Relaxed surfaces of IrPd5Te4 (C2)

Miller indices refer to the conventional cell with roughly a = 11.3 Å, b = 6.8 Å, c = 6.6 Å, beta = 123.5°. A slab's termination, or an adsorbate's site, needn't be the most stable one. Unless it was free, the lattice is the bulk crystal's, which may come from another functional.

A (100) slab (2 Ir, 10 Pd and 8 Te atoms), relaxed in RPBE:
20
Lattice="6.7117 0 0 0 6.875 0 0 0 21.6702" pbc="T T F"
Te 1.757 0.037 7.091
Te 4.966 3.354 7.111
Pd 0.781 2.506 7.365
Pd 4.21 5.898 7.361
Ir 3.358 1.67 8.393
Pd 0.047 5.163 8.376
Te 5.073 0.114 9.625
Te 1.826 3.41 9.643
Pd 5.827 2.713 9.663
Pd 2.463 6.074 9.651
Pd 0.783 2.636 12.019
Te 4.885 3.551 12.045
Pd 4.131 6.15 12.008
Te 1.42 6.847 12.027
Pd 3.199 1.726 13.294
Ir 6.6 5.107 13.277
Pd 5.748 2.46 14.309
Pd 2.465 5.944 14.305
Te 1.489 3.474 14.579
Te 4.992 6.791 14.559

A (100) slab with H added as an adsorbate (1 H, 2 Ir, 10 Pd and 8 Te atoms), relaxed in RPBE with the first 10 atoms held:
21
Lattice="6.7117 0 0 0 6.875 0 0 0 21.6702" pbc="T T F"
Te 1.757 0.037 5.841
Te 4.966 3.354 5.861
Pd 0.781 2.506 6.115
Pd 4.21 5.898 6.111
Ir 3.358 1.67 7.143
Pd 0.047 5.163 7.126
Te 5.073 0.114 8.375
Pd 5.827 2.713 8.413
Te 1.826 3.41 8.393
Pd 2.463 6.074 8.401
Te 4.896 3.585 10.743
Pd 0.763 2.666 10.784
Pd 4.104 6.148 10.78
Te 1.411 6.87 10.786
Pd 3.229 1.775 11.968
Ir 6.518 5.134 12.176
Pd 5.729 2.558 13.112
Pd 2.403 6.033 13.113
Te 4.925 0.061 13.332
Te 1.59 3.483 13.29
H 5.712 4.4 13.437

A (100) slab with H added as an adsorbate (1 H, 2 Ir, 10 Pd and 8 Te atoms), relaxed in RPBE with the first 10 atoms held:
21
Lattice="6.7117 0 0 0 6.875 0 0 0 21.6702" pbc="T T F"
Te 1.757 0.037 5.841
Te 4.966 3.354 5.861
Pd 0.781 2.506 6.115
Pd 4.21 5.898 6.111
Ir 3.358 1.67 7.143
Pd 0.047 5.163 7.126
Te 5.073 0.114 8.375
Pd 5.827 2.713 8.413
Te 1.826 3.41 8.393
Pd 2.463 6.074 8.401
Te 4.855 3.564 10.74
Pd 0.747 2.61 10.795
Pd 4.101 6.165 10.774
Te 1.412 6.839 10.777
Ir 6.571 5.081 11.996
Pd 3.101 1.732 12.204
Pd 5.648 2.423 13.054
Pd 2.422 5.887 13.066
Te 1.365 3.464 13.41
Te 4.973 6.674 13.35
H 3.996 2.496 13.471

A (100) slab with H added as an adsorbate (1 H, 2 Ir, 10 Pd and 8 Te atoms), relaxed in RPBE with the first 10 atoms held:
21
Lattice="6.7117 0 0 0 6.875 0 0 0 21.6702" pbc="T T F"
Te 1.757 0.037 5.841
Te 4.966 3.354 5.861
Pd 0.781 2.506 6.115
Pd 4.21 5.898 6.111
Ir 3.358 1.67 7.143
Pd 0.047 5.163 7.126
Te 5.073 0.114 8.375
Pd 5.827 2.713 8.413
Te 1.826 3.41 8.393
Pd 2.463 6.074 8.401
Pd 0.754 2.619 10.786
Te 4.881 3.53 10.806
Pd 4.13 6.131 10.762
Te 1.424 6.824 10.782
Pd 3.166 1.696 12.044
Ir 6.605 5.093 12.047
Pd 5.664 2.526 13.123
Pd 2.538 5.867 13.209
Te 1.461 3.425 13.342
Te 5.012 6.821 13.27
H 3.042 5.404 14.634
